Relaxed structures from a DFT study of these cases:
- MoCl5 adsorbed on a full inhibitor layer of butanal (bound by butanal → C4H7O* + ½ H2; 5.9 per nm²) on bare Mo(110)
- the reaction MoCl5 → MoCl4* + Cl* at a full inhibitor layer of butanal (bound by butanal → C4H7O* + ½ H2; 5.9 per nm²) on bare Mo(110)
- the reaction MoCl5 → MoCl5* (between the inhibitors) at a full inhibitor layer of butanal (bound by butanal → C4H7O* + ½ H2; 5.9 per nm²) on bare Mo(110)
- the reaction [C4H7O]* + MoCl5 → Cl* + [C4H7O]MoCl4* at a full inhibitor layer of butanal (bound by butanal → C4H7O* + ½ H2; 5.9 per nm²) on bare Mo(110)
- MoCl5 adsorbed on a full inhibitor layer of butanal (bound by butanal → C4H7O* + ½ H2; 5.9 per nm²), less one molecule per cell, on bare Mo(110)
- the reaction [C4H7O]* + MoCl5 → Cl* + [C4H7O]MoCl4* at a full inhibitor layer of butanal (bound by butanal → C4H7O* + ½ H2; 5.9 per nm²), less one molecule per cell, on bare Mo(110)
- the reaction MoCl5 → MoCl5* (between the inhibitors) at a full inhibitor layer of butanal (bound by butanal → C4H7O* + ½ H2; 5.9 per nm²), less one molecule per cell, on bare Mo(110)
- the reaction MoCl5 → MoCl4* + Cl* at a full inhibitor layer of butanal (bound by butanal → C4H7O* + ½ H2; 5.9 per nm²), less one molecule per cell, on bare Mo(110)

They can include metastable forms and reference structures, such as a clean host or a free molecule. Learned potentials proposed many of the starting structures, and made any amorphous part.

A slab (C36H63Mo88O9), relaxed in r2SCAN+rVV10 with the first 44 atoms held:
196
Lattice="12.9631 0 0 -6.1003 11.8623 0 0 0 27.5" pbc="T T F"
Mo 6.482 0 6
Mo 9.15 0.539 6
Mo 11.819 1.078 6
Mo 1.525 1.618 6
Mo 4.194 2.157 6
Mo 6.863 2.696 6
Mo 9.532 3.235 6
Mo -0.762 3.774 6
Mo 1.906 4.314 6
Mo 4.575 4.853 6
Mo 7.244 5.392 6
Mo -3.05 5.931 6
Mo -0.381 6.47 6
Mo 2.288 7.01 6
Mo 4.957 7.549 6
Mo 7.625 8.088 6
Mo -2.669 8.627 6
Mo 0 9.166 6
Mo 2.669 9.706 6
Mo 5.338 10.245 6
Mo -4.957 10.784 6
Mo -2.288 11.323 6
Mo 0 0 8.223
Mo 2.669 0.539 8.223
Mo 5.338 1.078 8.223
Mo 8.007 1.618 8.223
Mo 10.676 2.157 8.223
Mo 0.381 2.696 8.223
Mo 3.05 3.235 8.223
Mo 5.719 3.774 8.223
Mo 8.388 4.314 8.223
Mo -1.906 4.853 8.223
Mo 0.763 5.392 8.223
Mo 3.431 5.931 8.223
Mo 6.1 6.47 8.223
Mo 8.769 7.01 8.223
Mo -1.525 7.549 8.223
Mo 1.144 8.088 8.223
Mo 3.813 8.627 8.223
Mo 6.482 9.166 8.223
Mo -3.813 9.706 8.223
Mo -1.144 10.245 8.223
Mo 1.525 10.784 8.223
Mo 4.194 11.323 8.223
Mo 6.476 0 10.448
Mo 4.184 2.159 10.439
Mo 9.554 3.221 10.397
Mo 1.871 4.299 10.428
Mo 2.303 7.018 10.423
Mo 4.973 7.56 10.448
Mo 0.015 9.204 10.42
Mo -4.962 10.779 10.414
Mo 9.129 0.526 10.485
Mo 11.824 1.052 10.471
Mo 1.515 1.608 10.461
Mo 6.872 2.705 10.503
Mo -0.755 3.771 10.463
Mo 4.605 4.856 10.462
Mo 7.255 5.411 10.5
Mo 9.91 5.914 10.478
Mo -0.379 6.469 10.487
Mo 7.628 8.1 10.452
Mo -2.685 8.608 10.463
Mo 2.682 9.735 10.483
Mo 5.325 10.249 10.453
Mo -2.29 11.333 10.457
Mo 10.689 2.179 12.521
Mo 3.342 5.868 12.514
Mo 2.679 0.463 12.59
Mo 7.928 1.714 12.599
Mo 3.065 3.266 12.607
Mo -1.436 7.615 12.556
Mo 1.178 8.024 12.647
Mo 3.856 8.583 12.603
Mo 6.529 9.126 12.61
Mo -3.761 9.756 12.639
Mo -1.137 10.144 12.558
Mo -0.036 0.077 12.65
Mo 5.373 1.083 12.677
Mo 0.342 2.668 12.731
Mo 5.593 3.773 12.658
Mo 8.52 4.284 12.672
Mo -1.943 4.748 12.688
Mo 0.837 5.415 12.652
Mo 6.245 6.545 12.703
Mo 8.79 7.067 12.725
Mo 1.515 10.815 12.722
Mo 4.146 11.371 12.79
O -2.438 6.451 14.046
O 3.814 7.081 14.145
O -0.235 11.236 14.118
O 3.785 1.126 14.226
O -0.133 4.307 14.248
O 6.422 4.998 14.154
O 10.449 1.017 14.276
O -3.953 8.61 14.333
O 2.76 10.799 14.431
C 2.733 7.884 14.485
C 11.569 0.25 14.566
C 3.259 2.337 14.643
C 7.692 4.687 14.634
C 7.748 9.137 14.574
C -0.133 1 14.713
H 5.212 2.98 14.716
C 8.067 3.29 14.738
C 4.19 3.42 14.697
C 6.666 8.165 14.703
H 7.213 2.587 14.784
H 7.124 7.161 14.795
C 1.428 7.303 14.752
H -0.441 2.051 14.852
H 1.505 6.229 14.969
H 3.03 8.72 15.119
H 7.767 9.97 15.271
H 5.247 11.352 15.314
H 2.459 2.248 15.363
H 8.058 5.381 15.388
C -2.131 6.489 15.382
H -1.866 9.667 15.413
C -0.612 11.329 15.434
C 0.358 4.204 15.521
H 1.649 0.015 15.555
H 8.13 0.488 15.592
H 1.443 4.234 15.564
H 4.796 5.258 15.604
H -1.107 6.193 15.571
C 2.575 11.407 15.624
H 3.087 5.011 15.674
H 9.586 2.162 15.817
C 4.042 4.489 15.764
H 4.869 7.739 15.81
H -0.34 7.984 15.835
H 0.952 9.133 15.752
H 5.915 0.327 15.939
C 0.781 0.598 15.885
C 9.025 3.09 15.901
H 9.754 3.906 15.881
C 0.743 8.067 15.877
C 5.742 8.381 15.891
H 5.373 9.41 15.873
C -1.471 10.492 16.006
H 8.999 7.13 16.188
H 1.184 1.526 16.298
C -2.941 6.832 16.381
H -1.449 4.003 16.556
C -0.368 4.066 16.631
H 3.553 9.962 16.779
H 6.618 10.746 16.797
C 3.014 10.906 16.783
C -6.016 11.752 17.047
H 7.44 2.386 17.203
C 8.241 3.132 17.212
C 4.19 3.917 17.173
C 1.258 7.599 17.236
C 6.439 8.079 17.218
H 5.151 3.409 17.288
H 6.7 7.017 17.273
H 2.337 7.765 17.321
H 7.363 8.652 17.339
H 12.167 0.448 17.373
H 3.407 3.188 17.397
H 7.769 4.107 17.359
H 1.08 6.529 17.367
H -3.033 10.398 17.42
C -1.956 10.614 17.415
H 3.95 0.904 17.468
H -1.363 6.782 17.804
C -2.45 6.896 17.794
H 1.314 4.18 17.936
H 4.136 4.71 17.923
H -5.332 11.666 17.897
H 8.346 0.629 17.963
C 0.224 4.092 18.004
H -1.506 9.819 18.026
C 4.392 0.105 18.067
H 8.876 2.928 18.077
H 0.772 8.129 18.058
H 5.789 8.304 18.068
C 2.786 11.555 18.107
H 5.459 0.317 18.168
H -2.659 7.896 18.19
H 10.125 4.851 18.406
H 0.332 1.99 18.54
H -0.121 5.005 18.506
H 3.75 11.823 18.561
C 9.876 5.864 18.723
H 8.787 5.952 18.723
H 1.03 10.42 18.678
H -1.233 2.73 18.867
C -0.153 2.901 18.882
H 3.956 0.142 19.067
C 2.016 10.663 19.081
H 2.542 9.722 19.253
H -2.739 5.996 19.75
H 0.144 3.075 19.918
H 1.881 11.157 20.046

A slab (C36Cl5H63Mo89O9, net moment 1.9 μB), relaxed in r2SCAN+rVV10 with the first 44 atoms held:
202
Lattice="12.9631 0 0 -6.1003 11.8623 0 0 0 30" pbc="T T F"
Mo 6.482 0 6
Mo 9.15 0.539 6
Mo 11.819 1.078 6
Mo 1.525 1.618 6
Mo 4.194 2.157 6
Mo 6.863 2.696 6
Mo 9.532 3.235 6
Mo -0.762 3.774 6
Mo 1.906 4.314 6
Mo 4.575 4.853 6
Mo 7.244 5.392 6
Mo -3.05 5.931 6
Mo -0.381 6.47 6
Mo 2.288 7.01 6
Mo 4.957 7.549 6
Mo 7.625 8.088 6
Mo -2.669 8.627 6
Mo 0 9.166 6
Mo 2.669 9.706 6
Mo 5.338 10.245 6
Mo -4.957 10.784 6
Mo -2.288 11.323 6
Mo 0 0 8.223
Mo 2.669 0.539 8.223
Mo 5.338 1.078 8.223
Mo 8.007 1.618 8.223
Mo 10.676 2.157 8.223
Mo 0.381 2.696 8.223
Mo 3.05 3.235 8.223
Mo 5.719 3.774 8.223
Mo 8.388 4.314 8.223
Mo -1.906 4.853 8.223
Mo 0.763 5.392 8.223
Mo 3.431 5.931 8.223
Mo 6.1 6.47 8.223
Mo 8.769 7.01 8.223
Mo -1.525 7.549 8.223
Mo 1.144 8.088 8.223
Mo 3.813 8.627 8.223
Mo 6.482 9.166 8.223
Mo -3.813 9.706 8.223
Mo -1.144 10.245 8.223
Mo 1.525 10.784 8.223
Mo 4.194 11.323 8.223
Mo 9.543 3.25 10.41
Mo -0.734 3.773 10.436
Mo 2.287 7.025 10.41
Mo 7.626 8.093 10.445
Mo 0.006 9.18 10.4
Mo 5.325 10.255 10.428
Mo -4.962 10.778 10.421
Mo 9.113 0.528 10.493
Mo 11.811 1.064 10.459
Mo 1.515 1.588 10.478
Mo 4.186 2.17 10.498
Mo 6.866 2.697 10.493
Mo 1.895 4.301 10.464
Mo 4.562 4.84 10.479
Mo 7.237 5.405 10.459
Mo 9.921 5.912 10.457
Mo -0.373 6.468 10.472
Mo 4.957 7.544 10.464
Mo -2.666 8.611 10.465
Mo 2.679 9.726 10.452
Mo -2.303 11.32 10.451
Mo 0.374 11.86 10.468
Mo 10.715 2.24 12.485
Mo 2.606 0.478 12.616
Mo 7.957 1.774 12.61
Mo 8.392 4.271 12.608
Mo -1.958 4.82 12.625
Mo 3.352 5.859 12.601
Mo 6.256 6.538 12.648
Mo -1.43 7.563 12.567
Mo 1.166 8.052 12.612
Mo 3.865 8.582 12.591
Mo 6.487 9.178 12.598
Mo -3.802 9.694 12.63
Mo -1.168 10.139 12.605
Mo 12.897 0.067 12.707
Mo 5.328 0.98 12.661
Mo 0.311 2.723 12.708
Mo 3.058 3.103 12.657
Mo 0.818 5.366 12.662
Mo 8.772 6.965 12.694
Mo 1.566 10.702 12.696
Mo 5.767 3.842 12.818
Mo 4.204 11.338 12.769
O 6.975 0.449 13.952
O -2.457 6.4 14.044
O 10.296 1.133 14.184
O 3.765 7.208 14.166
O 3.144 1.66 14.294
O -3.987 8.431 14.252
O 0.137 4.266 14.37
Cl 3.999 4.414 14.442
H -0.315 10.291 14.384
O 2.869 10.741 14.414
C 11.371 0.331 14.538
C 2.673 7.964 14.512
C 8.145 3.285 14.608
C 7.79 9.037 14.57
C 6.601 8.22 14.677
C -1.005 11.181 14.682
C 5.89 0.46 14.802
C -0.272 0.931 14.771
H 7.977 2.209 14.786
H 6.892 7.141 14.781
C 1.365 7.43 14.773
H 10.283 3.668 14.9
C 6.856 3.986 14.926
H -0.385 2.01 14.968
H 1.379 6.366 15.014
H 2.958 8.84 15.077
H 7.032 5.042 15.165
H -5.031 9.852 15.268
H 4.978 11.47 15.298
C -2.114 6.573 15.378
H -2.451 9.821 15.448
C 2.675 2.009 15.519
H 1.65 2.363 15.518
C 9.338 3.689 15.481
H -1.063 6.383 15.545
H 5.902 1.243 15.553
H 5.259 9.628 15.567
H 8.402 0.42 15.709
C 0.576 4.381 15.674
H 0.945 9.312 15.701
C -2.025 10.789 15.722
C 2.719 11.284 15.665
H -2.843 11.51 15.715
H 1.647 4.546 15.792
H 9.185 4.722 15.781
H 4.822 7.954 15.829
H -0.405 8.212 15.781
C 5.661 8.64 15.799
C 0.682 8.261 15.852
H 6.923 11.025 15.901
C 0.313 0.216 15.994
O 6.119 3.405 15.964
H 1.396 0.274 16.052
H 8.944 6.969 16.164
C -2.959 6.855 16.364
H 10.009 1.882 16.474
H -1.292 4.142 16.556
H 4.38 1.592 16.68
C 3.36 1.953 16.663
C 9.501 2.812 16.72
C -0.237 4.316 16.734
H 3.532 9.687 16.768
C 3.101 10.682 16.798
H 8.527 2.574 17.145
C -1.418 10.708 17.125
Cl 4.277 5.743 17.223
C 1.165 7.817 17.226
C 6.311 8.635 17.18
H -0.728 9.871 17.205
H 11.569 0.482 17.294
C -0.331 0.725 17.276
H -0.249 1.808 17.345
H 2.238 7.985 17.336
H 7.157 9.321 17.255
H 1.005 6.751 17.357
H 6.658 7.632 17.432
H -0.871 11.614 17.385
H 10.064 3.32 17.503
H 1.673 2.537 17.778
Mo 5.668 3.908 17.787
C -2.514 6.982 17.789
H -1.455 7.251 17.814
H 5.58 8.921 17.941
H -2.199 10.571 17.871
H 8.772 0.496 18.037
C 2.715 2.289 17.969
Cl 7.565 5.171 18.044
H 0.659 8.348 18.034
H -3.427 8.935 18.044
C 0.18 4.606 18.146
C 3.011 11.328 18.143
H 0.129 0.283 18.163
H 1.269 4.686 18.213
H -2.6 6.004 18.281
Cl 6.489 1.766 18.436
H 3.153 3.197 18.407
H -0.203 5.602 18.389
C -3.34 7.991 18.582
H 4.02 11.366 18.572
H 2.368 0.253 18.651
H 8.617 7.613 18.758
H 1.077 10.575 18.77
C 2.821 1.179 19.013
H -1.443 3.533 19.13
C 2.105 10.599 19.134
H 0.101 2.688 19.213
C -0.364 3.671 19.229
H 3.863 0.979 19.262
H 2.438 9.573 19.303
H -2.881 8.193 19.551
H 2.31 1.476 19.931
Cl 4.983 4.162 20.02
H 2.105 11.12 20.092
H -0.179 4.107 20.211

A slab (C36Cl5H63Mo89O9, net moment 2.4 μB), relaxed in r2SCAN+rVV10 with the first 44 atoms held:
202
Lattice="12.9631 0 0 -6.1003 11.8623 0 0 0 30" pbc="T T F"
Mo 6.482 0 6
Mo 9.15 0.539 6
Mo 11.819 1.078 6
Mo 1.525 1.618 6
Mo 4.194 2.157 6
Mo 6.863 2.696 6
Mo 9.532 3.235 6
Mo -0.762 3.774 6
Mo 1.906 4.314 6
Mo 4.575 4.853 6
Mo 7.244 5.392 6
Mo -3.05 5.931 6
Mo -0.381 6.47 6
Mo 2.288 7.01 6
Mo 4.957 7.549 6
Mo 7.625 8.088 6
Mo -2.669 8.627 6
Mo 0 9.166 6
Mo 2.669 9.706 6
Mo 5.338 10.245 6
Mo -4.957 10.784 6
Mo -2.288 11.323 6
Mo 0 0 8.223
Mo 2.669 0.539 8.223
Mo 5.338 1.078 8.223
Mo 8.007 1.618 8.223
Mo 10.676 2.157 8.223
Mo 0.381 2.696 8.223
Mo 3.05 3.235 8.223
Mo 5.719 3.774 8.223
Mo 8.388 4.314 8.223
Mo -1.906 4.853 8.223
Mo 0.763 5.392 8.223
Mo 3.431 5.931 8.223
Mo 6.1 6.47 8.223
Mo 8.769 7.01 8.223
Mo -1.525 7.549 8.223
Mo 1.144 8.088 8.223
Mo 3.813 8.627 8.223
Mo 6.482 9.166 8.223
Mo -3.813 9.706 8.223
Mo -1.144 10.245 8.223
Mo 1.525 10.784 8.223
Mo 4.194 11.323 8.223
Mo 9.546 3.259 10.403
Mo 7.247 5.418 10.441
Mo 2.291 7.013 10.423
Mo 0.007 9.177 10.403
Mo 5.325 10.258 10.426
Mo -4.96 10.784 10.43
Mo 0.373 11.852 10.449
Mo 9.119 0.528 10.49
Mo 11.809 1.066 10.461
Mo 1.517 1.593 10.497
Mo 4.16 2.153 10.477
Mo 6.88 2.695 10.46
Mo -0.732 3.778 10.451
Mo 1.896 4.298 10.473
Mo 4.576 4.843 10.472
Mo 9.91 5.903 10.475
Mo -0.374 6.467 10.47
Mo 4.959 7.545 10.468
Mo 7.623 8.092 10.459
Mo -2.665 8.609 10.464
Mo 2.679 9.72 10.461
Mo -2.302 11.313 10.453
Mo 10.696 2.241 12.491
Mo 2.613 0.487 12.65
Mo 5.315 0.964 12.627
Mo 7.985 1.754 12.558
Mo 5.741 3.833 12.571
Mo -1.986 4.823 12.603
Mo 3.337 5.827 12.626
Mo -1.434 7.563 12.563
Mo 1.159 8.043 12.621
Mo 3.866 8.579 12.6
Mo 6.475 9.184 12.602
Mo -3.802 9.702 12.627
Mo -1.165 10.14 12.618
Mo 12.883 0.07 12.707
Mo 0.313 2.731 12.716
Mo 3.078 3.123 12.692
Mo 8.311 4.254 12.707
Mo 0.831 5.36 12.699
Mo 6.248 6.561 12.68
Mo 8.757 6.941 12.697
Mo 1.556 10.704 12.692
Mo 4.205 11.339 12.78
O 6.995 0.506 13.918
O -2.461 6.397 14.044
O 10.284 1.12 14.195
O 3.746 7.182 14.174
O -3.992 8.424 14.234
O 3.02 1.723 14.344
O 0.186 4.282 14.414
H -0.292 10.394 14.4
O 2.852 10.744 14.42
Cl 4.271 4.371 14.457
C 2.68 7.974 14.516
C 11.365 0.332 14.556
C 7.783 9.019 14.566
C -1.005 11.277 14.649
C 5.88 0.581 14.735
C 6.6 8.188 14.663
C -0.272 0.933 14.764
H 6.909 7.106 14.754
C 1.366 7.465 14.79
C 8.266 3.37 14.885
H 10.466 3.442 14.912
H -0.377 2.011 14.98
H 8.034 2.299 14.956
H 1.371 6.406 15.051
H 2.992 8.844 15.081
H -5.04 9.817 15.282
H 4.977 11.478 15.326
C -2.095 6.624 15.359
H 5.918 1.351 15.497
H -1.036 6.464 15.511
H -2.411 9.919 15.502
C 2.628 2.062 15.599
C 9.616 3.612 15.591
H 5.258 9.571 15.581
H 8.205 0.352 15.694
H 1.59 2.357 15.684
C 7.3 4.089 15.688
C 0.652 4.434 15.702
H 0.946 9.368 15.669
C -1.981 10.897 15.737
C 2.658 11.284 15.66
H 1.733 4.541 15.797
H 4.831 7.892 15.829
H -0.386 8.258 15.821
C 5.667 8.583 15.8
H -2.802 11.612 15.76
H 1.436 0.172 15.931
H 9.67 4.658 15.889
H 7.516 5.154 15.861
C 0.7 8.32 15.86
H 6.884 11.017 15.878
C 0.349 0.188 15.951
H 8.971 7.003 16.174
O 6.347 3.572 16.309
C -2.925 6.916 16.356
H 9.757 1.674 16.524
H 4.458 1.785 16.593
H -1.216 4.37 16.604
C 3.416 2.062 16.675
C 9.736 2.72 16.822
C -0.151 4.472 16.771
H 3.686 9.849 16.815
C 3.117 10.773 16.809
C -1.301 10.855 17.11
C 1.233 7.926 17.232
C 6.333 8.568 17.172
H -0.563 10.057 17.159
C -0.167 0.737 17.272
H 11.707 0.673 17.309
H 2.287 8.189 17.33
H 7.155 9.283 17.253
H -0.79 11.791 17.336
H 0.099 1.788 17.381
H 10.645 2.919 17.388
Cl 4.242 5.743 17.355
H 1.167 6.852 17.371
H 6.724 7.574 17.397
H 8.888 2.869 17.494
C -2.454 7.101 17.764
H -1.39 7.352 17.759
H 1.887 2.798 17.929
H -3.333 9.079 17.929
H -2.034 10.685 17.897
H 8.459 0.52 17.975
C 2.896 2.398 18.031
H 0.692 8.415 18.044
H 5.604 8.804 17.952
H 0.232 0.184 18.124
C 2.92 11.459 18.124
C 0.287 4.751 18.178
H 1.378 4.792 18.238
Mo 5.661 4.156 18.343
H -2.546 6.15 18.306
H -0.058 5.758 18.435
H 3.462 3.234 18.486
C -3.252 8.163 18.517
H 3.905 11.756 18.51
H 2.358 0.388 18.632
Cl 7.65 5.267 18.609
H 8.702 7.811 18.727
Cl 6.356 1.96 18.776
H 1.19 10.416 18.909
C 2.904 1.244 19.031
H 0.048 2.793 19.148
H -1.38 3.823 19.224
C 2.224 10.619 19.192
H 3.921 0.929 19.259
C -0.288 3.824 19.251
H 2.728 9.664 19.352
H -2.776 8.409 19.467
H 2.429 1.553 19.964
H 2.208 11.159 20.139
H 0.017 4.174 20.238
Cl 4.875 4.53 20.477

A slab (C36H63Mo88O9), relaxed in r2SCAN+rVV10 with the first 44 atoms held:
196
Lattice="12.9631 0 0 -6.1003 11.8623 0 0 0 27.5" pbc="T T F"
Mo 6.482 0 6
Mo 9.15 0.539 6
Mo 11.819 1.078 6
Mo 1.525 1.618 6
Mo 4.194 2.157 6
Mo 6.863 2.696 6
Mo 9.532 3.235 6
Mo -0.762 3.774 6
Mo 1.906 4.314 6
Mo 4.575 4.853 6
Mo 7.244 5.392 6
Mo -3.05 5.931 6
Mo -0.381 6.47 6
Mo 2.288 7.01 6
Mo 4.957 7.549 6
Mo 7.625 8.088 6
Mo -2.669 8.627 6
Mo 0 9.166 6
Mo 2.669 9.706 6
Mo 5.338 10.245 6
Mo -4.957 10.784 6
Mo -2.288 11.323 6
Mo 0 0 8.223
Mo 2.669 0.539 8.223
Mo 5.338 1.078 8.223
Mo 8.007 1.618 8.223
Mo 10.676 2.157 8.223
Mo 0.381 2.696 8.223
Mo 3.05 3.235 8.223
Mo 5.719 3.774 8.223
Mo 8.388 4.314 8.223
Mo -1.906 4.853 8.223
Mo 0.763 5.392 8.223
Mo 3.431 5.931 8.223
Mo 6.1 6.47 8.223
Mo 8.769 7.01 8.223
Mo -1.525 7.549 8.223
Mo 1.144 8.088 8.223
Mo 3.813 8.627 8.223
Mo 6.482 9.166 8.223
Mo -3.813 9.706 8.223
Mo -1.144 10.245 8.223
Mo 1.525 10.784 8.223
Mo 4.194 11.323 8.223
Mo 4.169 2.153 10.421
Mo 9.561 3.228 10.375
Mo 4.597 4.859 10.443
Mo 2.299 7.007 10.427
Mo 0.004 9.182 10.402
Mo 5.313 10.237 10.446
Mo -4.962 10.777 10.44
Mo -2.298 11.321 10.449
Mo 0.372 11.85 10.448
Mo 9.113 0.524 10.495
Mo 11.825 1.055 10.482
Mo 1.509 1.585 10.495
Mo 6.863 2.693 10.5
Mo -0.752 3.773 10.462
Mo 1.876 4.278 10.467
Mo 7.255 5.416 10.473
Mo 9.915 5.919 10.467
Mo -0.382 6.466 10.487
Mo 4.971 7.55 10.466
Mo 7.629 8.098 10.458
Mo -2.672 8.613 10.479
Mo 2.674 9.719 10.471
Mo 10.698 2.218 12.481
Mo 3.309 5.867 12.546
Mo 2.598 0.539 12.608
Mo 7.953 1.777 12.603
Mo 3.132 3.272 12.572
Mo 5.581 3.782 12.6
Mo 8.468 4.265 12.622
Mo -1.453 7.585 12.563
Mo 1.153 8.076 12.627
Mo 3.817 8.542 12.646
Mo 6.479 9.113 12.609
Mo -3.825 9.738 12.642
Mo -1.185 10.189 12.607
Mo 12.837 0.031 12.706
Mo 5.278 1.042 12.661
Mo -1.953 4.762 12.663
Mo 0.812 5.388 12.657
Mo 6.224 6.475 12.686
Mo 8.782 6.983 12.721
Mo 1.539 10.712 12.704
Mo 4.186 11.302 12.776
Mo 0.401 2.619 12.877
O 6.982 0.522 13.966
O -2.437 6.449 14.084
O 10.27 1.082 14.179
O 2.268 2.237 14.199
O 3.676 7.042 14.243
O -0.147 4.32 14.294
O 6.098 5 14.271
O -3.977 8.478 14.282
C 2.617 7.877 14.534
H -0.493 10.486 14.524
O 2.829 10.704 14.453
C 11.347 0.302 14.558
C 7.452 4.817 14.559
C 7.779 9.081 14.561
C -1.139 11.433 14.594
C 5.816 0.711 14.707
C 7.943 3.457 14.714
C 6.607 8.223 14.702
C -0.307 0.946 14.753
H 6.938 7.18 14.828
C 1.266 7.393 14.751
H 7.121 2.759 14.89
H -0.457 2.015 14.985
H 1.254 6.328 15.002
H 4.124 3.921 15.119
H 2.926 8.726 15.138
H 7.848 5.548 15.264
H -5.058 9.893 15.262
H 4.969 11.463 15.346
C -2.205 6.492 15.436
C 2.596 2.53 15.497
H 9.792 4.136 15.51
H -2.788 10.372 15.456
H 3.203 0.263 15.556
H 8.413 0.464 15.647
H 5.887 1.385 15.555
H 9.606 2.403 15.598
C 0.274 4.327 15.601
H -0.544 8.262 15.615
C -2.213 11.283 15.645
C 9.071 3.342 15.723
H 1.331 4.546 15.713
H -1.186 6.228 15.683
H 0.869 9.283 15.671
H 5.245 9.574 15.68
C 2.673 11.301 15.658
H 1.45 0.204 15.841
H 4.828 7.882 15.821
C 0.535 8.247 15.787
C 5.664 8.579 15.841
C 0.368 0.226 15.922
C 3.533 3.399 15.872
H 6.91 11.052 15.861
H 1.969 2.033 16.228
H 8.861 7.053 16.156
C -3.087 6.758 16.397
H -1.532 3.838 16.551
C -0.48 4.07 16.672
C 2.975 10.734 16.833
H 3.348 9.714 16.872
H 5.788 4.43 16.971
C -1.648 11.255 17.065
C 8.589 3.467 17.165
C 0.834 7.78 17.206
C 6.33 8.507 17.215
H -0.914 10.452 17.173
H 4.952 0.332 17.313
C -0.069 0.728 17.291
H 11.802 0.777 17.345
C 3.754 3.79 17.296
H 8.102 4.428 17.347
H 0.487 6.755 17.342
H 7.179 9.191 17.294
H 7.865 2.684 17.399
H 6.7 7.497 17.415
H 1.91 7.792 17.402
H 0.313 1.725 17.497
H 3.345 4.799 17.452
H 5.651 2.795 17.61
C 5.231 3.801 17.667
C -2.719 6.698 17.845
H -2.443 11.094 17.796
H 8.645 0.635 17.936
H 9.42 3.369 17.867
H -1.688 6.348 17.945
H 3.195 3.124 17.963
H 0.346 8.408 17.955
H 5.622 8.765 18.007
H 0.279 0.059 18.084
H 1.008 3.544 18.122
C 0.075 4.114 18.074
H -2.226 8.787 18.116
C 2.85 11.465 18.131
H 0.366 5.137 18.339
H 9.612 5.954 18.344
H -3.908 8.402 18.481
C -2.881 8.038 18.561
H 3.838 11.523 18.609
H 5.394 4.176 18.68
H 0.869 10.787 18.698
H -1.234 2.593 18.921
C -0.895 3.607 19.135
C 1.878 10.811 19.113
H -1.777 4.247 19.19
H 2.173 9.781 19.328
H -2.638 7.952 19.622
H -0.424 3.603 20.119
H 1.847 11.357 20.058
